Relaxed structures: Ir3Au on amorphous SiO2

The learned potential PET-MAD made the oxide and the electrode by melting and quenching. DFT then relaxed the atoms toward forces of 0.1 eV/Å.

A periodic stack of oxide and electrode (Au21Ir61O68Si34), relaxed in r2SCAN:
184
Lattice="10.5 0 0 0 10.5 0 0 0 26.6303" pbc="T T T"
O 4.061 9.686 0.038
Si 4.268 0.793 0.122
Si 1.139 7.029 0.178
O 5.419 7.407 0.234
O 0.653 5.482 0.323
O 2.831 1.46 0.38
Si 3.947 8.124 0.451
O 7.841 8.625 0.461
O 7.196 2.94 0.594
Si 1.624 2.262 1.08
Si 6.79 7.6 1.115
O 5.348 1.143 1.262
O 0.737 8.017 1.399
O 7.65 6.256 1.522
Si 6.722 1.844 1.754
O 0.65 1.285 1.91
O 3.618 8.147 2.023
O 7.823 0.688 2.115
O 2.253 3.358 2.099
O 6.258 8.177 2.516
Si 0.465 8.573 2.921
O 9.398 9.095 2.905
Si 7.926 5.872 3.071
Si 4.758 8.371 3.119
O 6.357 2.544 3.179
Si 8.489 10.378 3.39
Si 0.639 0.921 3.491
O 9.102 4.774 3.525
O 1.259 9.896 3.496
Si 2.413 3.331 3.717
O 4.779 9.884 3.665
O 6.528 5.406 3.76
O 1.01 7.332 3.824
O 9.614 0.871 4.055
O 3.916 2.924 4.112
O 8.572 6.965 4.154
O 4.467 7.294 4.236
O 1.46 2.102 4.261
O 2.086 4.823 4.258
Si 5.423 2.542 4.51
O 7.334 10 4.484
Si 1.595 6.246 4.89
Si 9.249 5.671 4.953
Si 5.758 10.087 4.955
O 5.494 1.143 5.347
Si 6.52 5.139 5.375
O 5.952 3.644 5.573
O 0.182 5.819 5.668
O 2.749 6.881 5.846
Si 4.417 7.406 5.88
O 8.06 5.18 5.964
O 5.235 8.926 6.002
O 5.593 6.222 6.152
Au 4.047 0.842 7.903
Au 9.645 1.17 7.946
Au 7.048 0.526 8.018
Au 3.568 4.367 7.986
Au 1.653 2.239 8.125
Au 3.752 7.22 8.333
Au 0.765 4.911 8.507
Au 6.294 5.972 8.522
Au 6.077 3.095 8.552
Ir 2.272 9.557 8.739
Ir 10.248 9.492 9.345
Ir 1.327 7.368 9.867
Ir 5.313 8.79 9.876
Ir 3.605 2.617 10.074
Ir 10.031 2.879 10.051
Ir 8.398 5.033 10.119
Ir 7.707 9.452 10.148
Ir 5.488 0.773 10.205
Ir 1.316 0.752 10.429
Ir 2.757 5.187 10.475
Ir 9.37 7.453 10.524
Ir 5.414 4.683 10.706
Ir 7.539 2.634 10.87
Ir 6.926 7.06 10.986
Ir 2.987 8.998 11.061
Ir 0.225 5.168 11.168
Ir 9.32 0.715 11.311
Ir 4.406 6.876 11.504
Ir 1.717 3.05 11.75
Ir 0.491 9.025 11.95
Ir 3.405 0.835 12.005
Ir 5.248 2.563 12.142
Ir 6.88 0.46 12.376
Ir 1.917 6.871 12.387
Ir 7.265 4.847 12.505
Ir 9.45 3.23 12.645
Ir 8.387 8.841 12.585
Ir 5.054 9.182 12.642
Ir 3.705 4.554 12.844
Ir 0.839 0.937 13.073
Au 9.457 6.382 13.234
Ir 6.593 7.188 13.644
Ir 1.113 4.728 13.68
Ir 7.15 2.521 13.906
Au 2.489 9.325 13.937
Ir 8.933 0.599 13.989
Ir 3.996 6.925 14.089
Ir 5.005 0.979 14.198
Ir 2.724 2.39 14.215
Ir 10.258 8.741 14.473
Ir 5.737 4.805 14.649
Ir 10.428 2.592 14.983
Ir 8.531 4.413 15.023
Ir 1.574 7.013 15.164
Ir 5.118 9.02 15.215
Ir 7.746 9.049 15.215
Ir 3.108 4.791 15.397
Ir 0.68 0.291 15.777
Ir 9.08 6.868 15.843
Ir 3.274 0.429 16.031
Ir 0.337 4.876 16.1
Ir 4.454 2.689 16.156
Ir 6.469 6.864 16.193
Ir 6.922 3.021 16.421
Ir 8.545 0.792 16.502
Ir 5.963 0.674 16.608
Ir 1.89 2.713 16.743
Ir 3.795 7.04 16.676
Ir 1.945 8.873 16.988
Ir 9.891 9.006 17.092
Ir 5.205 4.873 17.336
Ir 8.038 5.091 17.446
Au 7.303 9.317 18.021
Au 4.451 9.364 17.972
Au 2.624 4.972 18.136
Au 0.11 1.254 18.243
Au 0.62 6.808 18.202
Au 10.48 4.035 18.617
Au 8.175 2.484 18.754
Au 5.779 7.13 18.862
Au 8.584 7.097 19.079
Au 6.712 4.647 19.682
O 2.152 9.313 20.544
O 2.207 1.661 20.692
O 3.492 4.159 20.704
O 6.722 0.033 20.81
O 3.845 6.921 20.868
O 8.82 8.724 21.008
O 4.688 1.886 21.234
Si 1.805 0.226 21.337
Si 3.359 8.449 21.257
O 4.462 9.661 21.314
Si 3.275 2.684 21.393
O 0.194 0.205 21.493
Si 5.369 0.485 21.609
Si 3.788 5.468 21.663
Si 7.459 9.386 21.691
Si 9.75 9.567 22.109
O 6.4 8.334 22.336
O 5.108 4.996 22.569
O 2.523 5.527 22.687
O 2.567 0.215 22.803
O 2.822 8.168 22.768
O 8.402 10.175 22.808
O 2.756 2.977 22.92
O 5.92 0.691 23.128
O 0.051 8.637 23.138
Si 2.465 4.336 23.796
Si 2.973 9.438 23.753
Si 5.8 8.218 23.866
Si 5.173 5.212 24.233
O 5.135 6.82 24.233
O 4.558 9.273 24.181
O 1.039 4.388 24.549
Si 6.272 1.192 24.621
O 7.242 2.486 24.583
O 7.186 8.344 24.677
Si 0.305 8.843 24.728
O 3.768 4.569 24.778
O 1.807 9.483 24.895
O 6.42 4.745 25.188
O 9.544 9.66 25.348
O 4.841 1.417 25.36
O 0.327 7.427 25.462
O 7.099 0.194 25.593
Si 7.503 3.609 25.735
O 9.044 4.192 25.709
Si 7.976 9.355 25.66
Si 0.175 4.282 25.941
O 2.735 7.242 26.458
O 0.672 2.907 26.595

A periodic stack of oxide and electrode (Au21Ir61O68Si34), relaxed in r2SCAN:
184
Lattice="10.5 0 0 0 10.5 0 0 0 27.8006" pbc="T T T"
O 2.642 0.223 0.168
O 1.662 3.826 0.665
O 4.26 8.748 0.948
O 9.022 7.768 1.105
Si 5.656 7.963 1.1
Si 10.018 6.503 1.279
O 6.799 9.054 1.413
Si 3.233 9.906 1.401
O 9.186 5.122 1.501
O 0.665 1.564 1.94
O 9.025 10.315 1.941
Si 8.277 8.883 2.037
O 1.967 9.107 2.031
Si 1.405 3.03 2.072
O 3.968 0.517 2.33
O 5.504 6.839 2.299
O 8.855 2.527 2.411
Si 9.716 1.135 2.587
O 0.423 6.972 2.558
Si 9.335 4.056 2.718
O 2.786 2.786 2.865
O 0.436 3.938 3.013
O 2.938 6.781 2.972
Si 1.699 7.844 3.004
Si 4.416 7.183 3.446
Si 3.516 1.5 3.524
O 8.047 8.335 3.556
O 4.541 8.817 3.728
O 8.571 4.809 3.896
O 9.945 0.66 4.138
O 4.748 2.125 4.384
O 2.566 0.631 4.5
O 1.589 8.521 4.476
O 7.48 2.165 4.638
O 6.194 4.416 4.988
Si 6.01 2.774 5.097
O 4.651 6.888 5.067
Si 7.717 5.021 5.232
Si 7.796 8.222 5.16
Si 4.797 8.548 5.341
Si 2.154 9.8 5.33
Si 9.832 0.048 5.635
O 7.795 6.622 5.574
O 6.352 8.84 5.684
O 8.949 9.185 5.787
O 3.55 9.294 6.087
Si 7.981 2.374 6.223
O 0.842 10.258 6.193
O 8.443 3.977 6.32
O 9.109 1.25 6.521
O 6.37 2.359 6.681
Au 3.781 6.275 7.509
Au 9.699 5.575 8.07
Au 10.447 1.855 8.673
Au 2.167 8.436 9.288
Au 4.844 4.52 9.419
Au 4.915 1.825 9.5
Au 7.742 1.823 9.529
Au 7.455 7.111 9.487
Ir 2.341 0.635 9.617
Au 7.619 4.427 9.604
Ir 2.224 5.709 9.62
Au 7.502 9.726 9.639
Ir 2.281 3.166 9.664
Ir 4.594 7.229 9.87
Ir 4.6 9.725 9.949
Ir 10.263 7.199 10.011
Ir 10.463 4.13 10.227
Ir 0.03 10.02 10.272
Ir 0.621 1.86 11.316
Au 6.152 5.782 11.705
Ir 3.503 0.623 11.843
Ir 6.125 3.127 11.848
Ir 3.535 3.16 11.78
Ir 0.935 5.804 11.841
Ir 8.84 5.779 11.826
Ir 8.797 8.436 11.813
Ir 6.134 0.549 11.87
Ir 8.823 0.543 11.87
Ir 8.824 3.147 11.927
Ir 3.489 5.795 11.894
Ir 0.94 8.425 11.935
Ir 6.108 8.439 11.854
Ir 3.489 8.435 11.955
Au 2.13 4.203 13.738
Ir 7.421 1.844 13.809
Ir 4.77 1.878 13.813
Ir 10.168 1.864 13.775
Ir 4.784 4.463 13.843
Ir 7.424 4.494 13.815
Ir 10.048 4.46 13.828
Ir 7.441 9.728 13.831
Au 2.132 10.005 13.802
Ir 2.223 7.086 13.907
Ir 4.79 7.109 13.895
Ir 7.425 7.116 13.879
Au 10.076 7.097 13.883
Ir 4.8 9.763 13.864
Ir 10.039 9.755 13.859
Ir 6.104 0.538 15.839
Ir 8.747 0.523 15.823
Ir 6.082 3.17 15.825
Ir 6.136 5.796 15.807
Ir 6.127 8.426 15.809
Ir 0.872 0.592 15.854
Ir 3.49 0.587 15.863
Au 8.721 3.135 15.852
Ir 0.869 3.158 15.858
Ir 3.493 3.164 15.855
Ir 0.887 5.777 15.913
Ir 3.512 5.809 15.865
Ir 8.743 5.791 15.882
Ir 0.902 8.433 15.887
Ir 3.524 8.438 15.855
Ir 8.744 8.417 15.868
Ir 7.419 9.741 17.732
Ir 4.841 1.873 17.772
Ir 10.092 1.858 17.817
Ir 7.423 4.443 17.831
Ir 2.2 4.532 17.782
Ir 4.844 4.485 17.763
Ir 10.053 4.494 17.845
Ir 2.216 7.092 17.797
Ir 4.763 7.09 17.796
Ir 10.142 7.101 17.806
Ir 4.832 9.789 17.8
Ir 10.067 9.785 17.767
Au 7.438 7.006 18.095
Au 7.454 1.839 18.214
Au 2.218 1.903 18.164
Au 2.201 9.731 18.154
Au 8.73 8.735 19.803
Au 5.858 8.505 19.864
O 9.825 3.053 20.601
O 1.587 1.922 21.44
O 4.105 0.81 21.613
O 5.204 5.57 21.591
Si 10.499 1.977 21.68
O 9.908 0.464 21.794
O 7.695 4.145 21.763
Si 9.306 4.017 21.855
O 9.682 8.171 21.915
Si 3.047 1.999 22.097
O 3.662 3.472 22.057
O 9.873 5.515 22.212
Si 6.642 5.24 22.335
O 7.518 6.595 22.532
Si 9.119 6.851 22.734
Si 9.824 9.634 22.708
Si 4.386 4.721 22.769
O 10 2.961 22.922
Si 4.047 0.167 23.127
O 3.318 9.224 23.26
O 2.994 1.363 23.624
O 5.821 4.506 23.586
O 0.678 9.511 23.573
O 8.457 9.613 23.608
O 3.28 5.389 23.722
O 5.412 0.226 23.991
O 9.288 7.281 24.318
Si 2.041 8.978 24.255
O 1.935 7.414 24.641
Si 8.332 8.521 24.837
O 9.518 1.453 25.055
Si 2.962 6.231 25.068
O 6.895 7.82 25.077
O 4.363 6.917 25.527
Si 5.486 0.342 25.62
O 2.317 9.82 25.591
O 6.958 0.9 26.045
Si 8.567 0.617 26.139
O 4.196 1.199 26.127
Si 5.602 7.8 26.056
O 8.749 9.476 26.103
O 1.486 1.723 26.23
O 2.28 5.261 26.192
O 5.228 9.364 26.227
Si 10.427 2.149 26.27
Si 2.676 0.649 26.431
O 0.011 3.772 26.456
Si 1.107 4.744 27.215
O 9.412 1.365 27.366
O 5.989 7.209 27.514
O 0.442 6.13 27.787

A periodic stack of oxide and electrode (Au21Ir61O68Si34), relaxed in r2SCAN:
184
Lattice="10.5 0 0 0 10.5 0 0 0 27.8669" pbc="T T T"
Si 2.257 5.042 0.209
Si 0.877 9.285 0.162
O 0.247 7.821 0.287
O 10.486 1.853 0.383
Si 10.091 6.383 0.558
O 0.757 5.28 0.803
O 3.081 4.131 1.288
O 5.618 7.916 1.254
Si 3.133 2.493 1.377
O 0.756 10.129 1.538
O 9 6.607 1.712
Si 0.458 1.209 1.816
O 4.46 1.851 2.012
O 1.835 1.97 2.207
O 6.229 10.346 2.364
Si 5.997 8.733 2.599
O 9.806 1.334 2.948
Si 5.462 1.124 3.038
Si 8.59 6.977 3.22
O 7.387 8.093 3.215
O 4.616 8.606 3.474
O 6.391 2.311 3.64
O 8.036 5.62 3.895
O 10.008 7.314 4
O 4.694 0.485 4.328
O 9.616 3.474 4.401
O 3.673 3.71 4.396
O 2.267 10.093 4.405
Si 9.587 1.85 4.481
Si 3.833 9.606 4.506
O 1.424 5.291 4.622
Si 8.713 4.674 5.016
Si 0.381 6.482 5.124
O 8.148 1.496 5.235
Si 6.831 2.512 5.201
Si 2.897 4.927 5.206
O 0.312 1.242 5.315
O 3.634 6.324 5.502
Si 1.676 0.46 5.706
O 7.427 3.949 5.695
Si 3.841 2.779 5.781
O 9.703 5.624 5.907
O 1.343 7.512 5.909
O 3.836 8.833 5.931
O 2.875 1.54 5.984
O 5.419 2.434 6.061
Si 2.943 7.534 6.413
O 3.069 4.018 6.624
O 1.459 10.127 7.04
Au 8.324 0.643 8.504
Au 1.817 4.283 8.635
Au 9.71 3.073 8.729
Au 7.416 4.823 8.664
Au 3.002 7.249 8.716
Au 2.907 10.13 8.696
Au 8.461 7.444 8.788
Au 0.023 9.471 8.793
Au 5.81 9.966 8.823
Au 6.176 2.33 8.868
Au 5.73 7.213 8.97
Au 4.561 4.715 9.493
Ir 0.433 6.661 9.584
Ir 4.411 1.056 10.645
Ir 9.71 1.208 10.825
Ir 0.431 4.255 10.886
Ir 3.908 9.001 10.884
Ir 2.504 5.867 11.03
Ir 9.102 8.998 11.012
Ir 1.867 0.539 11.062
Ir 7.103 0.575 11.089
Ir 2.909 3.177 11.088
Ir 8.337 3.671 11.081
Ir 6.602 5.676 11.185
Ir 9.131 6.163 11.228
Ir 1.325 8.438 11.155
Ir 6.503 8.472 11.298
Ir 5.758 3.07 11.46
Au 4.599 6.947 12.516
Ir 0.688 2.229 12.603
Ir 0.008 10.145 12.916
Ir 5.254 10.169 12.927
Ir 8.387 1.92 13.01
Ir 3.316 1.538 13.05
Ir 10 7.593 13.082
Ir 1.898 4.444 13.215
Ir 9.697 4.391 13.232
Ir 1.986 7.03 13.239
Ir 2.575 9.569 13.165
Ir 7.893 9.844 13.166
Ir 4.539 4.366 13.332
Ir 7.11 4.24 13.381
Au 7.307 7.111 13.429
Ir 5.795 2.011 13.9
Ir 1.452 0.753 14.863
Au 4.221 8.418 14.896
Ir 0.537 5.912 15.029
Ir 9.22 0.57 15.075
Ir 3.16 3.081 15.099
Ir 0.582 3.203 15.117
Ir 0.928 8.614 15.055
Ir 3.161 5.712 15.165
Ir 5.714 5.713 15.22
Ir 8.466 3.102 15.372
Ir 8.724 8.52 15.387
Ir 6.69 10.349 15.415
Ir 4.146 0.647 15.468
Au 8.373 5.782 15.482
Ir 6.196 2.151 16.488
Ir 6.359 8.028 16.563
Ir 4.457 4.077 17.031
Ir 10.137 1.863 17.166
Ir 10.127 4.48 17.219
Ir 4.2 6.905 17.201
Ir 10.207 7.155 17.231
Ir 10.209 9.779 17.203
Ir 1.983 0.443 17.301
Ir 1.955 3.165 17.388
Ir 1.989 8.362 17.422
Ir 1.843 5.781 17.454
Ir 4.226 9.514 17.486
Ir 7.927 0.576 17.617
Ir 6.455 5.517 17.645
Ir 4.029 1.714 17.909
Ir 8.028 3.223 17.982
Ir 8.205 8.479 18.099
Ir 8.575 5.888 18.717
Au 5.815 0.188 19.28
Au 3.816 5.393 19.378
Au 5.809 7.961 19.397
Au 5.702 3.116 19.452
Au 6.498 5.529 20.395
O 7.374 1.043 20.971
O 9.737 2.318 20.985
O 9.918 10.142 21.315
Si 8.983 0.96 21.471
O 10.412 7.472 21.476
O 0.465 4.725 21.646
Si 10.151 3.387 22.129
Si 10.153 8.858 22.314
Si 0.468 6.204 22.351
O 5.874 10.133 22.465
Si 6.831 0.947 22.569
O 8.829 3.936 22.934
O 1.949 6.609 22.899
O 8.421 1.009 23.021
O 8.759 8.742 23.143
O 0.47 2.474 23.211
O 3.706 8.576 23.242
O 0.99 9.002 23.276
O 6.018 1.958 23.555
O 9.954 6.161 23.628
Si 2.243 8.007 23.699
Si 5.069 9.34 23.656
Si 9.193 4.863 24.226
O 6.248 8.319 24.167
Si 7.819 8.729 24.447
O 4.624 0.028 24.687
Si 0.296 2.572 24.826
Si 5.223 1.534 24.932
O 10.319 4.095 25.11
O 7.882 5.256 25.08
O 7.734 10.2 25.115
O 4.146 2.665 25.316
O 2.285 7.721 25.303
O 1.678 2.076 25.463
O 8.458 7.755 25.545
O 9.696 1.68 25.592
O 6.155 1.391 26.249
Si 2.864 2.742 26.304
Si 8.033 6.374 26.254
Si 7.161 0.171 26.561
O 4.563 7.984 26.587
O 2.384 4.244 26.663
Si 2.985 7.796 26.771
O 0.095 10.1 26.873
Si 9.801 0.999 27.047
O 9.264 5.875 27.146
O 6.708 6.642 27.119
O 6.587 9.366 27.277
O 8.295 0.73 27.542
Si 5.862 7.964 27.532
O 2.414 9.078 27.579
O 3.103 1.956 27.699
O 2.836 6.499 27.727

A periodic stack of oxide and electrode (Au21Ir61O68Si34), relaxed in r2SCAN:
184
Lattice="10.5 0 0 0 10.5 0 0 0 26.8403" pbc="T T T"
Si 7.178 4.272 0.143
O 5.894 5.246 0.192
O 10.314 2.987 0.569
Si 4.395 5.687 0.6
O 8.518 4.99 0.684
O 8.232 9.564 0.779
O 2.356 2.398 0.986
O 6.978 2.969 1.088
O 0.538 5.454 1.178
Si 9.856 4.352 1.319
Si 3.245 8.307 1.349
O 4.355 7.117 1.374
O 3.77 4.56 1.561
O 1.812 7.692 1.741
O 4.716 2.107 1.939
O 9.681 7.605 1.867
Si 3.407 3.053 2.006
Si 0.557 6.784 2.111
Si 8.958 9.024 2.113
Si 6.207 2.486 2.428
O 3.576 9.469 2.399
O 10.074 10.024 2.683
O 9.628 4.136 2.915
O 7.04 1.308 3.184
O 7.758 8.934 3.192
O 2.743 3.141 3.469
O 6.008 3.675 3.537
O 7.031 6.377 3.479
O 0.504 1.71 3.594
O 0.579 6.226 3.647
Si 6.776 7.939 3.936
Si 4.081 9.559 3.924
O 5.3 8.489 4.037
Si 10.365 0.301 4.075
O 4.497 0.601 4.203
Si 10.281 4.913 4.193
Si 1.572 2.591 4.435
Si 7.553 1.185 4.749
O 8.959 0.481 4.855
O 0.762 3.905 5.002
Si 7.551 5.965 4.998
Si 6.238 3.531 5.146
O 9.048 5.416 5.129
O 3.005 9.238 5.062
O 0.795 10.074 5.135
O 7.636 2.713 5.311
O 7.353 7.551 5.471
O 2.187 1.634 5.571
O 6.476 0.44 5.734
Si 4.928 1.024 5.732
O 6.48 5.011 5.743
O 5.054 2.66 5.827
Si 2.242 10.468 5.957
O 3.888 0.334 6.742
Au 6.767 8.085 7.527
Au 1.857 7.517 7.678
Au 0.373 2.719 7.998
Au 1.166 10.278 8.102
Au 9.755 8.266 8.171
Au 10.42 5.526 8.271
Au 8.895 0.858 8.489
Au 8.297 3.687 8.68
Au 3.708 9.236 8.729
Au 3.478 5.677 9.046
Au 6.278 1.886 9.181
Ir 8.023 6.437 9.344
Ir 5.924 4.757 9.728
Ir 7.728 9.191 9.676
Ir 5.614 7.453 9.87
Ir 1.269 1.411 10.224
Au 3.928 2.935 10.171
Au 1.42 4.113 10.268
Au 1.304 6.912 10.302
Ir 5.396 10.114 10.589
Ir 10.018 10.127 10.716
Ir 9.312 4.889 11.006
Ir 9.307 7.564 11.317
Ir 3.383 8.443 11.282
Ir 7.638 0.661 11.384
Ir 9.691 2.366 11.414
Ir 3.159 0.639 11.51
Ir 7.218 3.245 11.458
Ir 4.42 6.071 11.648
Ir 7.005 5.887 11.771
Ir 6.922 8.608 12.027
Ir 5.409 1.586 12.333
Ir 0.985 8.55 12.413
Au 2.946 4.028 12.653
Ir 0.777 0.676 12.759
Au 0.517 5.858 12.858
Ir 9.112 9.636 13.123
Ir 4.618 9.656 13.167
Ir 0.449 3.157 13.509
Ir 8.388 4.343 13.522
Ir 2.974 7.114 13.572
Ir 8.107 1.608 13.741
Au 5.587 3.964 13.694
Ir 5.638 6.997 13.667
Ir 8.362 7.089 13.731
Ir 2.972 1.587 13.93
Ir 6.947 9.484 14.547
Ir 2.212 9.631 14.475
Ir 5.578 1.252 14.854
Ir 1.84 4.95 15.029
Ir 10.438 8.272 15.012
Ir 10.232 0.45 15.208
Ir 9.777 5.647 15.434
Ir 4.362 8.478 15.428
Ir 9.392 3.072 15.55
Ir 6.919 5.646 15.473
Ir 4.282 5.803 15.535
Ir 3.936 3.246 15.787
Ir 1.416 2.508 15.937
Ir 2.151 7.287 16.087
Ir 7.829 0.951 16.221
Ir 8.075 7.911 16.218
Ir 3.459 0.646 16.303
Ir 1.229 9.581 16.931
Ir 5.794 9.948 16.902
Ir 5.677 2.106 17.299
Ir 5.722 7.222 17.374
Ir 5.635 4.611 17.482
Ir 10.272 7.208 17.49
Ir 10.022 1.647 17.624
Ir 10.343 4.362 17.602
Ir 9.372 9.692 17.632
Au 2.541 4.479 17.74
Ir 8.116 5.676 17.732
Ir 7.955 3.19 17.793
Ir 3.533 8.879 17.889
Au 1.95 1.119 18.593
Ir 7.88 8.001 18.751
Ir 4.554 0.607 18.894
Au 2.017 6.87 18.869
Au 7.441 0.53 19.01
Ir 5.657 8.927 19.32
O 4.764 4.303 19.845
O 2.413 2.583 20.845
O 7.318 3.523 20.82
O 10.149 3.658 20.918
Si 3.542 3.829 20.909
Si 5.914 4.321 21.077
O 2.267 4.88 21.165
O 10.33 9.48 21.341
O 8.927 1.398 21.368
Si 1.207 3.612 21.435
Si 8.73 3.012 21.496
O 6.25 5.837 21.53
O 8.419 7.347 21.589
O 4.736 3.669 22.065
Si 9.646 0.23 22.215
Si 9.471 8.39 22.245
Si 7.182 6.741 22.489
O 1.039 3.299 23.01
O 8.651 9.65 22.966
O 8.481 3.325 23.057
O 6.425 8.012 23.139
O 0.103 0.879 23.346
O 10.337 7.553 23.328
O 7.762 5.807 23.669
O 1.998 5.449 23.882
Si 8.416 4.436 24.227
Si 0.981 4.27 24.288
O 4.656 9.774 24.335
O 3.035 7.74 24.361
Si 6.04 8.863 24.462
O 9.958 4.715 24.623
Si 0.279 0.385 24.889
Si 0.1 7.984 24.882
O 0.885 9.398 24.857
Si 2.414 6.439 25.066
O 7.117 9.773 25.191
Si 3.934 8.673 25.314
O 7.511 3.876 25.438
O 9.356 0.38 25.643
O 5.36 7.862 25.575
O 9.183 8.202 25.62
O 1.618 3.723 25.651
O 0.992 6.929 25.703
O 1.231 1.267 25.804
Si 8.461 9.602 26.034
O 3.427 5.831 26.146
Si 1.232 2.585 26.721
O 3.208 8.998 26.712

A periodic stack of oxide and electrode (Au21Ir61O68Si34), relaxed in r2SCAN:
184
Lattice="10.5 0 0 0 10.5 0 0 0 27.6445" pbc="T T T"
O 4.734 4.41 0.2
Si 10.273 6.131 0.337
O 0.401 1.84 0.482
Si 9.959 3.182 0.614
O 3.673 8.112 0.795
O 6.565 9.538 0.793
O 0.009 4.651 0.966
O 10.45 9.756 0.973
O 9.835 7.221 1.46
Si 4.604 5.177 1.605
O 8.806 2.95 1.743
O 5.821 6.321 1.71
O 3.119 5.797 1.794
Si 3.022 7.412 2.094
Si 0.058 8.555 2.066
O 5.336 0.702 2.19
Si 6.575 10.121 2.266
O 1.571 8.067 2.358
O 8.037 0.257 2.582
O 5.196 4.417 2.958
O 7.852 5.101 3.041
Si 6.337 5.627 3.12
Si 8.613 3.688 3.177
O 3.905 7.615 3.406
O 6.272 8.98 3.375
O 9.887 9.149 3.435
Si 4.539 0.954 3.551
Si 9.165 0.083 3.75
O 3.304 1.999 3.68
O 10.332 1.254 3.843
O 10.077 3.877 3.862
O 7.776 2.754 4.191
Si 5.243 8.023 4.217
O 3.987 10.063 4.179
O 6.105 6.614 4.373
O 5.687 1.425 4.59
Si 0.024 2.612 4.78
O 8.336 0.302 5.151
Si 2.833 2.083 5.26
O 1.491 2.941 5.334
Si 8.067 1.878 5.543
O 4.808 8.447 5.728
O 2.578 0.591 5.851
Si 3.865 9.849 5.854
O 9.509 2.448 6.054
O 4.103 2.714 6.11
Si 5.4 1.7 6.164
O 6.892 2.132 6.644
O 4.942 0.271 6.773
Au 2.28 6.462 6.867
Au 4.739 5.344 7.019
Au 10.087 7.245 7.254
Au 2.114 9.228 7.403
Au 8.415 5.203 8.022
Au 0.641 4.786 8.328
Au 4.38 8.108 8.84
Au 3.356 1.213 8.862
Au 7.874 7.929 8.917
Au 10.139 9.548 8.878
Au 8.633 1.285 9.145
Ir 4.734 3.547 9.232
Ir 5.963 5.823 9.293
Ir 1.422 7.397 9.289
Ir 3.328 5.574 9.469
Ir 7.19 3.46 9.706
Ir 0.664 1.247 10.122
Ir 2.218 3.305 10.119
Ir 2.316 9.605 10.137
Ir 9.937 3.588 10.453
Ir 8.085 5.749 10.691
Ir 9.964 7.431 10.919
Ir 6.027 8.069 10.976
Ir 6.797 1.286 11.083
Ir 1.27 5.516 11.139
Ir 8.236 9.616 11.238
Ir 4.471 2.315 11.3
Ir 4.642 10.176 11.345
Ir 3.049 7.393 11.401
Ir 0.38 9.791 11.893
Ir 2.403 0.978 11.997
Ir 9.401 1.478 12.055
Ir 7.797 3.58 12.191
Au 5.874 5.67 12.206
Ir 3.405 4.558 12.266
Ir 1.088 3.26 12.556
Ir 9.664 5.321 12.685
Ir 8.038 7.474 12.752
Ir 0.958 7.398 13.002
Ir 6.46 9.546 13.206
Ir 4.597 7.74 13.301
Ir 5.468 3.345 13.43
Ir 4.465 0.904 13.6
Ir 2.569 9.45 13.567
Ir 7.219 1.508 13.71
Ir 9.026 9.891 13.793
Ir 0.687 0.927 14.008
Ir 9.562 3.126 14.231
Ir 2.998 3.219 14.484
Ir 4.454 5.46 14.601
Ir 0.946 5.037 14.682
Ir 9.434 6.814 14.822
Au 7.244 4.906 14.943
Ir 2.63 7.228 14.989
Ir 6.682 7.614 15.104
Ir 0.49 8.852 15.236
Ir 4.601 9.281 15.409
Ir 2.808 0.726 15.576
Ir 7.157 10.376 15.728
Ir 5.385 1.954 15.76
Ir 7.893 2.393 16.078
Ir 1.008 2.7 16.117
Ir 9.784 0.51 16.204
Ir 9.555 4.585 16.395
Ir 2.731 4.888 16.637
Ir 0.743 6.689 16.72
Ir 8.661 8.456 16.671
Ir 4.511 6.983 16.842
Ir 5.256 4.423 16.905
Ir 2.487 8.93 16.999
Ir 3.427 2.521 17.31
Ir 6.94 6.477 17.441
Ir 6.15 8.872 17.532
Ir 1.47 0.699 17.744
Au 9.814 2.3 18.272
Au 7.683 4.046 18.267
Au 5.981 1.882 18.392
Au 4.12 10.447 18.43
Au 8.139 0.028 18.499
Au 0.188 8.93 18.526
Au 9.355 6.467 18.573
Au 2.533 6.731 18.704
O 7.811 4.187 20.699
O 10.285 2.888 21.016
O 10.191 5.594 20.966
Si 9.372 4.201 21.295
O 0.965 0.45 21.896
O 0.998 8.071 21.94
Si 0.073 1.799 22.225
Si 7.226 4.608 22.211
O 7.142 6.223 22.215
Si 0.417 6.523 22.163
O 8.088 8.656 22.266
O 9.075 1.09 22.402
O 5.887 3.906 22.737
O 1.545 5.451 22.659
Si 0.875 9.53 22.747
O 8.715 4.187 22.836
Si 8.556 10.102 22.926
Si 8.136 7.211 23.046
O 9.683 6.74 23.16
O 0.835 2.838 23.32
O 3.335 3.632 23.549
O 9.96 9.584 23.583
O 7.152 10.425 23.639
Si 1.795 4.169 23.666
Si 4.893 3.351 23.924
O 1.956 9.722 23.93
O 5.234 1.762 24.126
O 7.652 7.005 24.568
Si 6.538 0.972 24.685
O 7.733 2.038 24.988
O 1.568 4.939 25.114
O 1.079 7.715 25.219
O 5.242 4.111 25.29
Si 1.54 9.288 25.444
Si 1.783 6.379 25.872
O 6.291 0.139 26.048
O 3.36 6.722 26.069
Si 7.866 6.78 26.155
O 0.507 10.333 26.166
O 2.881 9.314 26.328
O 5.326 8.308 26.423
Si 8.107 2.262 26.543
Si 5.92 4.309 26.742
O 6.78 5.679 26.662
O 9.268 6.193 26.715
O 7.839 8.33 26.654
O 9.301 3.319 26.771
Si 3.808 8.092 26.839
Si 6.538 9.261 26.882
O 8.73 0.85 27.154
O 6.778 2.981 27.163
O 1.239 6.429 27.389
Si 10.291 0.426 27.517
